Relaxed structures from a DFT study of Ta on Si's site in SiC (P63mc)

They can include metastable forms and reference structures, such as a clean host or a free molecule. Learned potentials proposed many of the starting structures, and made any amorphous part.

A periodic cell (C200Si199Ta, charge +1), relaxed in r2SCAN:
400
Lattice="15.3893 0 0 -7.6947 13.3275 0 0 0 20.1545" pbc="T T T"
Si -0.001 0 -0.001
Si 3.078 0 -0.001
Si 6.156 0 -0.001
Si 9.234 0 -0.001
Si 12.311 0 -0.001
Si -1.54 2.666 -0.001
Si 1.539 2.666 -0.001
Si 4.616 2.666 -0.001
Si 7.695 2.666 -0.001
Si 10.772 2.666 -0.001
Si -3.078 5.331 -0.001
Si -0.001 5.332 -0.001
Si 3.078 5.332 -0.002
Si 6.156 5.332 -0.001
Si 9.233 5.331 -0.001
Si -4.617 7.996 -0.001
Si -1.539 7.996 -0.001
Si 1.539 7.997 -0.001
Si 4.616 7.997 -0.001
Si 7.694 7.996 -0.001
Si -6.156 10.662 -0.001
Si -3.078 10.662 -0.001
Si 0 10.662 -0.002
Si 3.078 10.662 -0.001
Si 6.155 10.662 -0.002
C 0 0 1.89
C 3.078 0 1.89
C 6.155 0 1.89
C 9.234 0 1.888
C 12.311 0 1.888
C -1.54 2.666 1.888
C 1.539 2.666 1.89
C 4.616 2.666 1.89
C 7.695 2.666 1.888
C 10.772 2.666 1.889
C -3.078 5.331 1.889
C -0.001 5.331 1.888
C 3.078 5.332 1.887
C 6.156 5.331 1.888
C 9.233 5.331 1.889
C -4.617 7.996 1.888
C -1.539 7.996 1.888
C 1.539 7.997 1.888
C 4.616 7.997 1.888
C 7.694 7.996 1.888
C -6.156 10.663 1.89
C -3.078 10.662 1.89
C 0 10.662 1.887
C 3.078 10.662 1.888
C 6.155 10.662 1.887
Si -0.002 1.778 2.516
Si 3.078 1.777 2.517
Si 6.157 1.778 2.516
Si 9.234 1.777 2.517
Si 12.311 1.777 2.517
Si -1.54 4.443 2.517
Si 1.539 4.445 2.515
Si 4.617 4.445 2.515
Si 7.695 4.443 2.517
Si 10.772 4.443 2.518
Si -3.078 7.108 2.517
Si 0 7.108 2.516
Si 3.078 7.109 2.517
Si 6.155 7.108 2.516
Si 9.233 7.108 2.517
Si -4.617 9.772 2.516
Si -1.537 9.773 2.515
Si 1.539 9.773 2.517
Si 4.616 9.773 2.517
Si 7.693 9.773 2.515
Si -6.156 12.44 2.517
Si -3.079 12.44 2.517
Si 0.002 12.438 2.515
Si 3.078 12.439 2.516
Si 6.154 12.438 2.515
C -0.001 1.778 4.413
C 3.078 1.777 4.419
C 6.157 1.778 4.413
C 9.234 1.777 4.414
C 12.311 1.777 4.414
C -1.539 4.443 4.414
C 1.539 4.446 4.411
C 4.616 4.446 4.411
C 7.694 4.443 4.414
C 10.772 4.443 4.415
C -3.078 7.108 4.414
C 0.001 7.109 4.413
C 3.078 7.109 4.413
C 6.155 7.109 4.413
C 9.233 7.108 4.414
C -4.617 9.772 4.413
C -1.536 9.772 4.411
C 1.539 9.773 4.413
C 4.616 9.773 4.413
C 7.691 9.772 4.411
C -6.155 12.44 4.419
C -3.079 12.44 4.419
C 0.003 12.437 4.411
C 3.078 12.438 4.413
C 6.153 12.437 4.411
Si 3.078 0 5.037
Si 6.162 -0.001 5.026
Si 9.235 0 5.033
Si 12.309 0 5.033
Si 15.382 -0.001 5.026
Si -1.541 2.667 5.035
Si 1.536 2.672 5.026
Si 4.619 2.672 5.026
Si 7.696 2.667 5.035
Si 10.772 2.666 5.036
Si -3.078 5.331 5.036
Si -0.001 5.333 5.033
Si 3.078 5.334 5.033
Si 6.156 5.333 5.033
Si 9.234 5.331 5.036
Si -4.617 7.995 5.035
Si -1.538 7.995 5.033
Si 1.539 7.997 5.035
Si 4.616 7.997 5.035
Si 7.693 7.995 5.033
Si -3.074 10.657 5.026
Si 0.002 10.661 5.033
Si 3.078 10.662 5.035
Si 6.153 10.661 5.033
Si 9.229 10.657 5.026
C -1.54 2.666 6.927
C 1.536 2.677 6.917
C 4.619 2.677 6.917
C 7.696 2.666 6.927
C 10.772 2.666 6.927
C -3.078 5.331 6.927
C 0 5.335 6.924
C 3.078 5.334 6.925
C 6.156 5.335 6.924
C 9.233 5.331 6.927
C -4.617 7.995 6.927
C -1.536 7.995 6.924
C 1.539 7.997 6.926
C 4.616 7.997 6.926
C 7.692 7.995 6.924
C -3.069 10.654 6.917
C 0.002 10.661 6.925
C 3.078 10.661 6.926
C 6.153 10.661 6.925
C 9.225 10.654 6.917
C -1.528 13.324 6.917
C 1.542 13.326 6.924
C 4.614 13.326 6.924
C 7.683 13.324 6.917
C 3.078 0 6.966
Si 1.503 0.91 7.518
Si 4.653 0.91 7.518
Si 3.078 3.561 7.549
Si -4.617 11.509 7.518
Si -1.533 11.547 7.549
Si 7.689 11.547 7.549
Si 7.706 0.89 7.553
Si 10.772 0.889 7.555
Si 13.839 0.89 7.553
Si -0.007 3.563 7.553
Si 6.162 3.563 7.553
Si 9.236 3.556 7.556
Si 12.309 3.556 7.556
Si -1.539 6.22 7.555
Si 1.538 6.222 7.555
Si 4.617 6.222 7.555
Si 7.695 6.22 7.555
Si 10.772 6.217 7.556
Si -3.074 8.875 7.553
Si 0.002 8.883 7.555
Si 3.078 8.885 7.556
Si 6.154 8.883 7.555
Si 9.229 8.875 7.553
Si 1.541 11.55 7.555
Si 4.614 11.55 7.555
C 1.41 0.963 9.409
C 4.745 0.963 9.409
C -4.617 11.403 9.409
C 7.721 0.891 9.452
C 10.772 0.89 9.452
C 13.823 0.891 9.452
C -0.016 3.576 9.452
C 3.078 3.558 9.45
C 6.171 3.576 9.452
C 9.236 3.556 9.453
C 12.308 3.556 9.453
C -1.541 6.219 9.452
C 1.538 6.222 9.453
C 4.617 6.222 9.453
C 7.696 6.219 9.452
C 10.772 6.216 9.453
C -3.067 8.861 9.452
C 0.001 8.883 9.453
C 3.078 8.885 9.453
C 6.154 8.883 9.453
C 9.222 8.861 9.452
C -1.536 11.549 9.45
C 7.691 11.549 9.45
C 1.541 11.55 9.453
C 4.614 11.55 9.453
Ta 3.078 0 10.011
Si 1.516 2.717 10.083
Si 4.639 2.717 10.083
Si 7.704 2.671 10.078
Si 10.772 2.667 10.077
Si 13.841 2.671 10.078
Si -3.079 5.331 10.077
Si -0.005 5.345 10.08
Si 3.078 5.343 10.078
Si 6.16 5.345 10.08
Si 9.234 5.331 10.077
Si -1.53 7.986 10.08
Si 1.541 7.998 10.078
Si 4.614 7.998 10.078
Si 7.685 7.986 10.08
Si 10.772 7.986 10.078
Si -3.045 10.617 10.083
Si 9.2 10.617 10.083
Si 0.01 10.656 10.078
Si 3.078 10.66 10.078
Si 6.145 10.656 10.078
Si -1.484 13.321 10.083
Si 1.553 13.325 10.08
Si 4.602 13.325 10.08
Si 7.639 13.321 10.083
C 3.078 0 12.044
C 6.161 0 11.968
C 9.236 0 11.968
C 12.308 0 11.968
C 15.383 0 11.968
C -1.54 2.666 11.966
C 1.536 2.671 11.968
C 4.619 2.671 11.968
C 7.696 2.666 11.966
C 10.772 2.666 11.966
C -3.078 5.331 11.966
C -0.001 5.334 11.968
C 3.078 5.333 11.967
C 6.156 5.334 11.968
C 9.233 5.331 11.966
C -4.617 7.995 11.966
C -1.537 7.994 11.968
C 1.539 7.997 11.967
C 4.616 7.997 11.967
C 7.692 7.994 11.968
C -3.075 10.657 11.968
C 0.001 10.661 11.967
C 3.078 10.662 11.967
C 6.154 10.661 11.967
C 9.23 10.657 11.968
Si -0.006 1.781 12.602
Si 3.078 1.807 12.619
Si 6.161 1.781 12.602
Si 9.236 1.777 12.599
Si 12.309 1.777 12.599
Si -1.54 4.445 12.599
Si 7.696 4.445 12.599
Si 10.772 4.443 12.598
Si 1.536 4.453 12.604
Si 4.619 4.453 12.604
Si -3.077 7.106 12.599
Si 0.001 7.109 12.602
Si 3.078 7.111 12.6
Si 6.154 7.109 12.602
Si 9.232 7.106 12.599
Si -4.617 9.767 12.602
Si -1.532 9.767 12.604
Si 1.541 9.772 12.6
Si 4.614 9.772 12.6
Si 7.687 9.767 12.604
Si -6.182 12.424 12.619
Si -3.052 12.424 12.619
Si 0.01 12.436 12.604
Si 3.078 12.437 12.602
Si 6.146 12.436 12.604
C 0 1.777 14.494
C 3.078 1.784 14.503
C 6.155 1.777 14.494
C 9.233 1.777 14.493
C 12.311 1.777 14.493
C -1.539 4.443 14.493
C 1.538 4.444 14.495
C 4.617 4.444 14.495
C 7.694 4.443 14.493
C 10.772 4.443 14.492
C -3.078 7.108 14.493
C 0 7.108 14.495
C 3.078 7.109 14.494
C 6.155 7.108 14.495
C 9.233 7.108 14.493
C -4.617 9.774 14.494
C -1.538 9.772 14.495
C 1.539 9.774 14.494
C 4.616 9.774 14.494
C 7.693 9.772 14.495
C -6.162 12.436 14.503
C -3.072 12.436 14.503
C 0.002 12.439 14.495
C 3.078 12.439 14.495
C 6.154 12.439 14.495
Si 3.078 0 15.119
Si 6.161 0.001 15.124
Si 9.235 0.001 15.119
Si 12.309 0.001 15.119
Si 15.383 0.001 15.124
Si -1.541 2.667 15.119
Si 1.535 2.67 15.124
Si 4.62 2.67 15.124
Si 7.696 2.667 15.119
Si 10.772 2.666 15.118
Si -3.079 5.331 15.118
Si -0.002 5.332 15.119
Si 3.078 5.333 15.12
Si 6.157 5.332 15.119
Si 9.234 5.331 15.118
Si -4.617 7.994 15.119
Si -1.539 7.995 15.119
Si 1.539 7.997 15.119
Si 4.616 7.997 15.119
Si 7.694 7.995 15.119
Si -3.076 10.657 15.124
Si 0.002 10.661 15.12
Si 3.078 10.662 15.119
Si 6.154 10.661 15.12
Si 9.231 10.657 15.124
C -0.001 0.001 17.008
C 3.078 0 17.005
C 6.156 0.001 17.008
C 9.233 0 17.006
C 12.311 0 17.006
C -1.539 2.666 17.006
C 1.538 2.666 17.008
C 4.617 2.666 17.008
C 7.695 2.666 17.006
C 10.772 2.666 17.005
C -3.078 5.331 17.005
C -0.001 5.331 17.006
C 3.078 5.331 17.006
C 6.156 5.331 17.006
C 9.233 5.331 17.005
C -4.617 7.997 17.006
C -1.539 7.996 17.006
C 1.539 7.997 17.006
C 4.616 7.997 17.006
C 7.695 7.996 17.006
C -6.156 10.661 17.008
C -3.078 10.661 17.008
C 0 10.662 17.006
C 3.078 10.662 17.006
C 6.155 10.662 17.006
Si 1.538 0.889 17.638
Si 4.617 0.889 17.638
Si 7.696 0.889 17.638
Si 10.772 0.889 17.637
Si 13.849 0.889 17.638
Si -0.002 3.555 17.638
Si 3.078 3.555 17.638
Si 6.157 3.555 17.638
Si 9.234 3.555 17.636
Si 12.311 3.555 17.636
Si -1.54 6.219 17.637
Si 1.538 6.22 17.637
Si 4.617 6.22 17.637
Si 7.695 6.219 17.637
Si 10.772 6.219 17.636
Si -3.078 8.884 17.638
Si 0 8.885 17.637
Si 3.078 8.885 17.637
Si 6.155 8.885 17.637
Si 9.233 8.884 17.638
Si -4.617 11.55 17.638
Si -1.538 11.55 17.638
Si 1.539 11.551 17.637
Si 4.616 11.551 17.637
Si 7.693 11.55 17.638
C 1.539 0.889 19.532
C 4.616 0.889 19.532
C 7.694 0.889 19.532
C 10.772 0.889 19.531
C 13.85 0.889 19.532
C 0 3.554 19.532
C 3.078 3.554 19.532
C 6.156 3.554 19.532
C 9.233 3.554 19.531
C 12.311 3.554 19.531
C -1.54 6.22 19.531
C 1.538 6.22 19.531
C 4.617 6.22 19.531
C 7.695 6.22 19.531
C 10.772 6.22 19.531
C -3.078 8.885 19.532
C 0 8.885 19.531
C 3.078 8.885 19.531
C 6.156 8.885 19.531
C 9.233 8.885 19.532
C -4.617 11.551 19.532
C -1.539 11.551 19.532
C 1.539 11.551 19.531
C 4.616 11.551 19.531
C 7.694 11.551 19.532

A periodic cell (C200Si199Ta, net moment 1 μB), relaxed in r2SCAN:
400
Lattice="15.3893 0 0 -7.6947 13.3275 0 0 0 20.1545" pbc="T T T"
Si 6.154 0 0.019
Si 10.772 2.665 -0.002
Si 6.154 5.332 0
Si 4.615 7.996 -0.001
Si 7.694 7.996 -0.001
Si 3.077 10.661 0
Si 6.155 10.662 -0.001
C 3.058 0.006 1.869
C 9.244 0.002 1.877
C 12.312 0.001 1.886
C 15.383 0.002 1.884
C 1.534 2.667 1.886
C 4.603 2.678 1.875
C 7.701 2.674 1.877
C 10.769 2.664 1.889
C 13.847 2.665 1.887
C -0.004 5.329 1.887
C 3.072 5.333 1.884
C 6.153 5.333 1.89
C 9.234 5.332 1.886
C 12.309 5.329 1.887
C -1.54 7.992 1.886
C 1.537 7.99 1.884
C 4.615 7.996 1.889
C 7.694 7.996 1.888
C 10.771 7.991 1.884
C -3.083 10.642 1.869
C 0.003 10.645 1.875
C 3.078 10.66 1.89
C 6.155 10.662 1.888
C 9.232 10.661 1.888
C -1.546 13.324 1.949
Si -0.004 1.778 2.517
Si 3.073 1.779 2.514
Si 6.152 1.826 2.501
Si 9.228 1.774 2.517
Si 12.309 1.777 2.519
Si -1.542 4.441 2.518
Si 1.535 4.443 2.518
Si 10.771 4.442 2.519
Si 4.608 4.453 2.519
Si 7.697 4.451 2.519
Si -3.08 7.105 2.517
Si -0.001 7.105 2.518
Si 3.075 7.107 2.518
Si 6.154 7.11 2.52
Si 9.233 7.107 2.518
Si -4.622 9.763 2.516
Si -1.54 9.769 2.514
Si 1.543 9.761 2.519
Si 4.617 9.772 2.52
Si 7.693 9.773 2.519
Si -6.168 12.44 2.516
Si -3.131 12.409 2.492
Si 0.04 12.412 2.501
Si 3.086 12.437 2.519
Si 6.154 12.44 2.518
C -3.229 12.351 4.345
C -0.006 1.778 4.414
C 3.072 1.778 4.413
C 9.225 1.772 4.414
C 12.309 1.777 4.416
C 6.134 1.989 4.364
C -1.542 4.441 4.415
C 1.534 4.444 4.415
C 10.771 4.442 4.416
C 4.594 4.483 4.414
C 7.708 4.475 4.415
C -3.08 7.103 4.414
C -0.001 7.103 4.415
C 3.078 7.109 4.414
C 6.156 7.114 4.415
C 9.232 7.11 4.414
C -4.633 9.746 4.411
C 1.562 9.734 4.414
C -1.541 9.768 4.413
C 4.621 9.771 4.415
C 7.692 9.772 4.414
C 0.171 12.314 4.364
C -6.188 12.439 4.411
C 3.112 12.435 4.415
C 6.156 12.438 4.414
Ta 6.196 0.025 4.885
Si 12.325 0 5.041
Si 15.377 0.001 5.039
Si 1.531 2.667 5.038
Si 4.579 2.724 5.047
Si 7.71 2.712 5.044
Si 10.772 2.666 5.04
Si 13.847 2.667 5.039
Si -0.004 5.329 5.039
Si 3.065 5.346 5.041
Si 6.153 5.342 5.038
Si 9.24 5.344 5.041
Si 12.31 5.328 5.039
Si -1.541 7.989 5.038
Si 1.545 7.979 5.041
Si 4.616 7.997 5.038
Si 7.694 7.998 5.038
Si 10.767 7.986 5.039
Si -3.104 10.633 5.038
Si 0.031 10.6 5.047
Si 3.085 10.654 5.038
Si 6.157 10.662 5.038
Si 9.229 10.66 5.035
Si -4.654 13.32 5.038
Si 1.586 13.319 5.044
C 0 0.002 6.929
C 3.077 0 6.926
C 9.244 0 6.932
C 12.317 0.001 6.931
C -1.54 2.666 6.929
C 1.537 2.667 6.928
C 4.611 2.673 6.934
C 7.699 2.675 6.932
C 10.773 2.666 6.93
C -3.078 5.331 6.929
C -0.001 5.331 6.929
C 3.074 5.334 6.931
C 6.155 5.334 6.928
C 9.237 5.336 6.931
C -4.616 7.996 6.929
C -1.539 7.995 6.928
C 1.539 7.992 6.931
C 4.617 7.997 6.928
C 7.695 7.998 6.927
C -6.155 10.663 6.925
C -3.079 10.662 6.926
C 0.003 10.654 6.934
C 3.079 10.661 6.928
C 6.157 10.663 6.927
C 6.175 0.012 6.993
Si 1.538 0.89 7.559
Si 4.617 0.889 7.561
Si 7.709 0.897 7.575
Si 10.779 0.889 7.563
Si 13.853 0.89 7.562
Si -0.001 3.554 7.56
Si 3.073 3.558 7.565
Si 6.155 3.558 7.561
Si 9.237 3.56 7.563
Si 12.312 3.555 7.56
Si -1.54 6.219 7.56
Si 1.537 6.219 7.563
Si 4.615 6.221 7.559
Si 7.695 6.222 7.559
Si 10.774 6.221 7.562
Si -3.078 8.885 7.559
Si 0.001 8.88 7.565
Si 3.078 8.884 7.559
Si 6.156 8.886 7.558
Si 9.234 8.886 7.557
Si 1.541 11.549 7.561
Si -4.616 11.551 7.556
Si -1.539 11.552 7.561
Si 4.619 11.551 7.559
Si 7.696 11.551 7.557
C 1.54 0.89 9.455
C 4.615 0.894 9.46
C 7.71 0.898 9.471
C 10.778 0.89 9.458
C 13.853 0.89 9.456
C 0 3.555 9.455
C 3.076 3.557 9.459
C 6.158 3.555 9.457
C 9.238 3.559 9.458
C 12.313 3.555 9.455
C -1.539 6.22 9.455
C 1.538 6.22 9.458
C 4.617 6.22 9.455
C 7.695 6.221 9.455
C 10.774 6.222 9.456
C -3.077 8.886 9.455
C 0.001 8.883 9.458
C 3.078 8.885 9.455
C 6.156 8.886 9.454
C 9.235 8.887 9.454
C -1.535 11.547 9.46
C -4.614 11.552 9.453
C 1.54 11.552 9.457
C 4.618 11.551 9.455
C 7.696 11.551 9.454
Si 0.002 0.001 10.078
Si 3.08 0.002 10.079
Si 6.161 0.004 10.074
Si 9.24 0.003 10.085
Si 12.314 0.001 10.079
Si -1.538 2.666 10.078
Si 1.539 2.666 10.079
Si 4.617 2.668 10.08
Si 7.7 2.67 10.085
Si 10.775 2.667 10.08
Si -3.077 5.332 10.078
Si 0 5.331 10.079
Si 3.078 5.333 10.08
Si 6.157 5.332 10.078
Si 9.235 5.334 10.079
Si -4.616 7.999 10.078
Si -1.539 7.997 10.079
Si 1.54 7.996 10.08
Si 4.617 7.997 10.077
Si 7.695 7.998 10.077
Si -6.154 10.664 10.076
Si -3.076 10.663 10.079
Si 0.002 10.662 10.08
Si 3.079 10.663 10.078
Si 6.157 10.663 10.077
C 0.001 0 11.967
C 3.079 0.001 11.968
C 6.158 0.002 11.966
C 9.237 0 11.972
C 12.313 0 11.968
C -1.539 2.666 11.967
C 1.539 2.666 11.968
C 4.618 2.668 11.969
C 7.696 2.669 11.972
C 10.773 2.666 11.968
C -3.078 5.332 11.967
C 0 5.331 11.967
C 3.079 5.332 11.968
C 6.156 5.333 11.968
C 9.234 5.333 11.968
C -4.616 7.998 11.967
C -1.539 7.997 11.968
C 1.54 7.997 11.968
C 4.618 7.997 11.967
C 7.695 7.998 11.966
C -6.155 10.663 11.966
C -3.077 10.663 11.968
C 0.002 10.662 11.969
C 3.079 10.662 11.968
C 6.157 10.663 11.966
Si 0 1.777 12.597
Si 3.079 1.778 12.597
Si 6.157 1.778 12.598
Si 9.234 1.778 12.599
Si 12.312 1.777 12.597
Si -1.539 4.443 12.597
Si 1.539 4.443 12.597
Si 4.617 4.444 12.599
Si 7.695 4.445 12.6
Si 10.773 4.444 12.597
Si -3.078 7.109 12.597
Si 0 7.109 12.597
Si 3.079 7.109 12.598
Si 6.156 7.109 12.597
Si 9.234 7.11 12.597
Si -4.616 9.775 12.597
Si -1.538 9.775 12.597
Si 1.54 9.774 12.599
Si 4.618 9.774 12.597
Si 7.696 9.775 12.596
Si -6.154 12.44 12.597
Si -3.076 12.441 12.597
Si 0.001 12.44 12.598
Si 3.08 12.439 12.6
Si 6.157 12.439 12.597
C 0 1.777 14.492
C 3.078 1.778 14.493
C 6.156 1.777 14.494
C 9.234 1.777 14.495
C 12.311 1.777 14.493
C -1.539 4.443 14.492
C 1.539 4.443 14.492
C 4.617 4.443 14.494
C 7.694 4.444 14.495
C 10.772 4.443 14.493
C -3.078 7.108 14.492
C 0 7.108 14.492
C 3.078 7.109 14.492
C 6.156 7.109 14.493
C 9.233 7.109 14.492
C -4.616 9.774 14.493
C -1.539 9.774 14.493
C 1.539 9.774 14.494
C 4.617 9.774 14.493
C 7.695 9.774 14.492
C -6.155 12.44 14.493
C -3.077 12.44 14.493
C 0 12.44 14.494
C 3.078 12.439 14.495
C 6.156 12.439 14.492
Si 0 0 15.114
Si 3.079 0.001 15.115
Si 6.156 0 15.116
Si 9.233 0 15.117
Si 12.312 0 15.115
Si -1.539 2.666 15.114
Si 1.538 2.666 15.113
Si 4.617 2.666 15.116
Si 7.694 2.666 15.117
Si 10.773 2.666 15.115
Si -3.078 5.331 15.114
Si 0 5.331 15.114
Si 3.078 5.332 15.115
Si 6.155 5.332 15.116
Si 9.233 5.332 15.115
Si -4.617 7.997 15.114
Si -1.539 7.996 15.113
Si 1.539 7.997 15.115
Si 4.617 7.997 15.115
Si 7.694 7.997 15.115
Si -6.156 10.662 15.115
Si -3.077 10.663 15.115
Si 0 10.663 15.116
Si 3.078 10.662 15.116
Si 6.156 10.662 15.115
C 3.078 0.001 17.006
C 6.155 0 17.007
C 9.232 0 17.007
C 12.311 0 17.004
C 15.388 0 17.002
C -1.54 2.666 17.003
C 1.537 2.666 17.001
C 4.616 2.665 17.006
C 7.694 2.665 17.007
C 10.772 2.666 17.003
C -3.079 5.331 17.003
C -0.001 5.331 17.003
C 3.077 5.332 17.003
C 6.155 5.332 17.005
C 9.233 5.331 17.004
C -1.54 7.995 17.001
C 1.539 7.996 17.003
C 4.616 7.997 17.005
C 7.694 7.997 17.004
C 10.771 7.996 17.002
C -6.157 10.662 17.003
C -3.077 10.662 17.006
C -0.001 10.662 17.006
C 3.078 10.662 17.005
C 6.155 10.662 17.004
Si 1.536 0.89 17.63
Si 4.618 0.888 17.638
Si 7.692 0.887 17.638
Si 10.773 0.889 17.633
Si 13.849 0.889 17.633
Si -0.002 3.554 17.633
Si 3.075 3.555 17.631
Si 6.155 3.555 17.634
Si 9.234 3.555 17.633
Si 12.311 3.554 17.634
Si -1.54 6.219 17.633
Si 1.537 6.219 17.633
Si 4.616 6.22 17.635
Si 7.694 6.22 17.635
Si 10.772 6.219 17.633
Si -3.078 8.883 17.63
Si -0.001 8.883 17.631
Si 3.077 8.885 17.635
Si 6.155 8.885 17.635
Si 9.233 8.885 17.634
Si 1.539 11.55 17.634
Si -4.618 11.55 17.633
Si -1.539 11.552 17.638
Si 4.616 11.55 17.635
Si 7.694 11.551 17.634
C 1.533 0.891 19.523
C 4.617 0.888 19.539
C 7.691 0.887 19.539
C 10.773 0.89 19.527
C 13.848 0.889 19.528
C -0.003 3.554 19.528
C 3.072 3.556 19.525
C 6.154 3.555 19.529
C 9.235 3.555 19.527
C 12.31 3.553 19.53
C -1.541 6.217 19.528
C 1.536 6.218 19.527
C 4.615 6.219 19.53
C 7.693 6.219 19.531
C 10.772 6.218 19.528
C -3.079 8.879 19.523
C -0.002 8.88 19.525
C 3.076 8.884 19.53
C 6.154 8.885 19.531
C 9.233 8.884 19.53
C -4.619 11.55 19.527
C 1.539 11.549 19.529
C -1.54 11.552 19.539
C 4.616 11.55 19.531
C 7.693 11.551 19.53
Si 3.068 0.002 20.143
Si 9.238 0 20.147
Si 4.61 2.671 20.146
Si 7.697 2.67 20.147
Si -3.081 10.653 20.143
Si 0.001 10.654 20.146
Si 12.311 0 20.152
Si 15.386 0.001 20.15
Si 1.535 2.667 20.151
Si 13.848 2.665 20.152
Si -0.002 5.33 20.152
Si 3.074 5.332 20.151
Si 9.233 5.331 20.152
Si 12.31 5.33 20.152
Si -1.54 7.993 20.151
Si 1.537 7.994 20.151
Si 10.772 7.994 20.15
Si 9.232 10.662 20.152
